ScIn2S4Br (C2/m)

This crystal was built from ScBi2S4Br (C2/m; itself a constructed crystal) by replacing Bi by In.

How was it computed?
Structure relaxed by HSE06 in our DFT code. Relaxed separately: r2SCAN (our DFT code) and the machine-learned potential PET-MAD-S 1.6.

Computing times, on virtual CPUs of a shared AMD EPYC server
Method | k-points | One run
HSE06 (our DFT code) | 4×4×4 | 57 s on 2 CPUs
r2SCAN (our DFT code) | 9×9×9 | 2.6 min on 1 CPU
revTPSS (VASP) | 9×9×9 | not given
PET-MAD-S 1.6 | n/a | under 1 s on 1 CPU
One run is the wall time to compute the 8-atom cell from scratch, at fixed geometry with those k-points, plus any analysis of its bands, orbitals and charges, which differs between methods. Semilocal runs correct the energies, forces and stresses of HSE06 (our DFT code) for a coarse k-mesh, and a single run's time leaves them out.

A machine-learned potential finds that this structure, once disturbed, distorts and gains at least 163 meV per atom. The formation energy's elemental references include the Br2 molecule and the S8 molecule. The HSE06 k-mesh is coarse, which can put its gap about 0.05 eV off.

Where are the atoms?
The crystal is monoclinic (C2/m). Its primitive cell in extended XYZ format, in Å:
8
Lattice="0 -3.6736 0 -6.0554 1.8368 -0.1589 -1.8248 1.8368 -8.3445" pbc="T T T"
S -6.854 0 -6.13
S -1.027 0 -2.373
S -3.535 0 -7.697
S -4.346 0 -0.807
Sc 0 0 0
Br -3.94 0 -4.252
In -2.656 -1.837 -2.014
In -5.224 1.837 -6.489

What is known of its stability?
At 0 K, HSE06 finds it unstable, with imaginary vibration at the zone centre (down to 117i cm⁻¹).

What does the calculation predict?
Property | Method and value
Band gap (eV) | HSE06 gives 1.18, r2SCAN gives 0.59
Formation energy (eV/atom) | HSE06 gives −0.979, r2SCAN gives −1.087, PET-MAD-S 1.6 gives −1.101
Volume per atom (Å³) | HSE06 gives 23.07, r2SCAN gives 22.94, PET-MAD-S 1.6 gives 22.85
Harmonic-mean electron mass (m_e) | r2SCAN gives 0.525
Harmonic-mean hole mass (m_e) | r2SCAN gives 0.61
Highest TO phonon at Γ (cm⁻¹) | HSE06 gives 321, r2SCAN gives 318, PET-MAD-S 1.6 gives 316

In HSE06 the gap is indirect. PBEsol in our DFT code disagrees on the band gap, giving 0.14 eV. Local-orbital PBEsol in the program GPAW disagrees on the band gap, giving 0.22 eV.